Relaxed structures from a DFT study of La on Ir's site in Ir (Fm-3m)

They can include metastable forms and reference structures, such as a clean host or a free molecule. Learned potentials proposed many of the starting structures, and made any amorphous part.

A periodic cell (Ir215La), relaxed in r2SCAN:
216
Lattice="0 11.5368 11.5368 11.5368 0 11.5368 11.5368 11.5368 0" pbc="T T T"
La 0 0 0
Ir 1.991 1.991 0
Ir 3.881 3.881 0
Ir 5.768 5.768 0
Ir 7.656 7.656 0
Ir 9.545 9.545 0
Ir 3.858 1.929 1.929
Ir 5.773 3.846 1.927
Ir 1.929 3.858 1.929
Ir 3.846 5.773 1.927
Ir 7.691 5.764 1.927
Ir 5.764 7.691 1.927
Ir 9.608 7.679 1.929
Ir 7.679 9.608 1.929
Ir 1.991 0 1.991
Ir 0 1.991 1.991
Ir 11.537 9.545 1.991
Ir 9.545 11.537 1.991
Ir 5.773 1.927 3.846
Ir 3.847 3.847 3.847
Ir 7.691 3.845 3.845
Ir 1.927 5.773 3.846
Ir 5.768 5.768 3.848
Ir 9.61 5.764 3.846
Ir 3.845 7.691 3.845
Ir 7.69 7.69 3.847
Ir 5.764 9.61 3.846
Ir 11.537 11.537 3.832
Ir 3.881 0 3.881
Ir 1.929 1.929 3.858
Ir 0 3.881 3.881
Ir 11.537 7.656 3.881
Ir 9.608 9.608 3.858
Ir 13.466 9.608 3.858
Ir 7.656 11.537 3.881
Ir 9.608 13.466 3.858
Ir 5.768 0 5.768
Ir 3.846 1.927 5.773
Ir 7.691 1.927 5.764
Ir 1.927 3.846 5.773
Ir 5.768 3.848 5.768
Ir 9.61 3.846 5.764
Ir 0 5.768 5.768
Ir 3.848 5.768 5.768
Ir 7.689 5.768 5.768
Ir 11.537 5.768 5.768
Ir 1.927 7.691 5.764
Ir 5.768 7.689 5.768
Ir 9.61 7.691 5.773
Ir 13.463 7.691 5.773
Ir 3.846 9.61 5.764
Ir 7.691 9.61 5.773
Ir 11.537 9.615 5.772
Ir 15.383 9.61 5.773
Ir 5.768 11.537 5.768
Ir 9.615 11.537 5.772
Ir 13.459 11.537 5.772
Ir 7.691 13.463 5.773
Ir 11.537 13.459 5.772
Ir 9.61 15.383 5.773
Ir 7.656 0 7.656
Ir 5.764 1.927 7.691
Ir 9.608 1.929 7.679
Ir 3.845 3.845 7.691
Ir 7.69 3.847 7.69
Ir 11.537 3.881 7.656
Ir 1.927 5.764 7.691
Ir 5.768 5.768 7.689
Ir 9.61 5.773 7.691
Ir 13.463 5.773 7.691
Ir 0 7.656 7.656
Ir 3.847 7.69 7.69
Ir 7.691 7.691 7.691
Ir 11.537 7.693 7.693
Ir 15.382 7.691 7.691
Ir 1.929 9.608 7.679
Ir 5.773 9.61 7.691
Ir 9.614 9.614 7.693
Ir 13.459 9.614 7.693
Ir 17.301 9.61 7.691
Ir 3.881 11.537 7.656
Ir 7.693 11.537 7.693
Ir 11.537 11.537 7.694
Ir 15.38 11.537 7.693
Ir 5.773 13.463 7.691
Ir 9.614 13.459 7.693
Ir 13.459 13.459 7.693
Ir 7.691 15.382 7.691
Ir 11.537 15.38 7.693
Ir 9.61 17.301 7.691
Ir 9.545 0 9.545
Ir 11.537 1.991 9.545
Ir 0 9.545 9.545
Ir 1.991 11.537 9.545
Ir 7.679 1.929 9.608
Ir 5.764 3.846 9.61
Ir 9.608 3.858 9.608
Ir 13.466 3.858 9.608
Ir 3.846 5.764 9.61
Ir 7.691 5.773 9.61
Ir 11.537 5.772 9.615
Ir 15.383 5.773 9.61
Ir 1.929 7.679 9.608
Ir 5.773 7.691 9.61
Ir 9.614 7.693 9.614
Ir 13.459 7.693 9.614
Ir 17.301 7.691 9.61
Ir 3.858 9.608 9.608
Ir 7.693 9.614 9.614
Ir 11.537 9.614 9.614
Ir 15.381 9.614 9.614
Ir 19.216 9.608 9.608
Ir 5.772 11.537 9.615
Ir 9.614 11.537 9.614
Ir 13.459 11.537 9.614
Ir 17.302 11.537 9.615
Ir 3.858 13.466 9.608
Ir 7.693 13.459 9.614
Ir 11.537 13.459 9.614
Ir 15.381 13.459 9.614
Ir 5.773 15.383 9.61
Ir 9.614 15.381 9.614
Ir 13.459 15.381 9.614
Ir 7.691 17.301 9.61
Ir 11.537 17.302 9.615
Ir 9.608 19.216 9.608
Ir 9.545 1.991 11.537
Ir 11.537 3.832 11.537
Ir 7.656 3.881 11.537
Ir 5.768 5.768 11.537
Ir 9.615 5.772 11.537
Ir 13.459 5.772 11.537
Ir 3.881 7.656 11.537
Ir 7.693 7.693 11.537
Ir 11.537 7.694 11.537
Ir 15.38 7.693 11.537
Ir 1.991 9.545 11.537
Ir 5.772 9.615 11.537
Ir 9.614 9.614 11.537
Ir 13.459 9.614 11.537
Ir 17.302 9.615 11.537
Ir 3.832 11.537 11.537
Ir 7.694 11.537 11.537
Ir 11.537 11.537 11.537
Ir 15.38 11.537 11.537
Ir 19.241 11.537 11.537
Ir 5.772 13.459 11.537
Ir 9.614 13.459 11.537
Ir 13.459 13.459 11.537
Ir 17.302 13.459 11.537
Ir 7.693 15.38 11.537
Ir 11.537 15.38 11.537
Ir 15.38 15.38 11.537
Ir 9.615 17.302 11.537
Ir 13.459 17.302 11.537
Ir 11.537 19.241 11.537
Ir 9.608 3.858 13.466
Ir 7.691 5.773 13.463
Ir 11.537 5.772 13.459
Ir 5.773 7.691 13.463
Ir 9.614 7.693 13.459
Ir 13.459 7.693 13.459
Ir 3.858 9.608 13.466
Ir 7.693 9.614 13.459
Ir 11.537 9.614 13.459
Ir 15.381 9.614 13.459
Ir 5.772 11.537 13.459
Ir 9.614 11.537 13.459
Ir 13.459 11.537 13.459
Ir 17.302 11.537 13.459
Ir 7.693 13.459 13.459
Ir 11.537 13.459 13.459
Ir 15.381 13.459 13.459
Ir 19.216 13.466 13.466
Ir 9.614 15.381 13.459
Ir 13.459 15.381 13.459
Ir 17.301 15.383 13.463
Ir 11.537 17.302 13.459
Ir 15.383 17.301 13.463
Ir 13.466 19.216 13.466
Ir 9.61 5.773 15.383
Ir 7.691 7.691 15.382
Ir 11.537 7.693 15.38
Ir 5.773 9.61 15.383
Ir 9.614 9.614 15.381
Ir 13.459 9.614 15.381
Ir 7.693 11.537 15.38
Ir 11.537 11.537 15.38
Ir 15.38 11.537 15.38
Ir 9.614 13.459 15.381
Ir 13.459 13.459 15.381
Ir 17.301 13.463 15.383
Ir 11.537 15.38 15.38
Ir 15.382 15.382 15.382
Ir 19.227 15.383 15.383
Ir 13.463 17.301 15.383
Ir 17.305 17.305 15.384
Ir 15.383 19.227 15.383
Ir 9.61 7.691 17.301
Ir 7.691 9.61 17.301
Ir 11.537 9.615 17.302
Ir 9.615 11.537 17.302
Ir 13.459 11.537 17.302
Ir 11.537 13.459 17.302
Ir 15.383 13.463 17.301
Ir 13.463 15.383 17.301
Ir 17.305 15.384 17.305
Ir 15.384 17.305 17.305
Ir 19.226 17.305 17.305
Ir 17.305 19.226 17.305
Ir 9.608 9.608 19.216
Ir 11.537 11.537 19.241
Ir 13.466 13.466 19.216
Ir 15.383 15.383 19.227
Ir 17.305 17.305 19.226
Ir 19.227 19.227 19.227
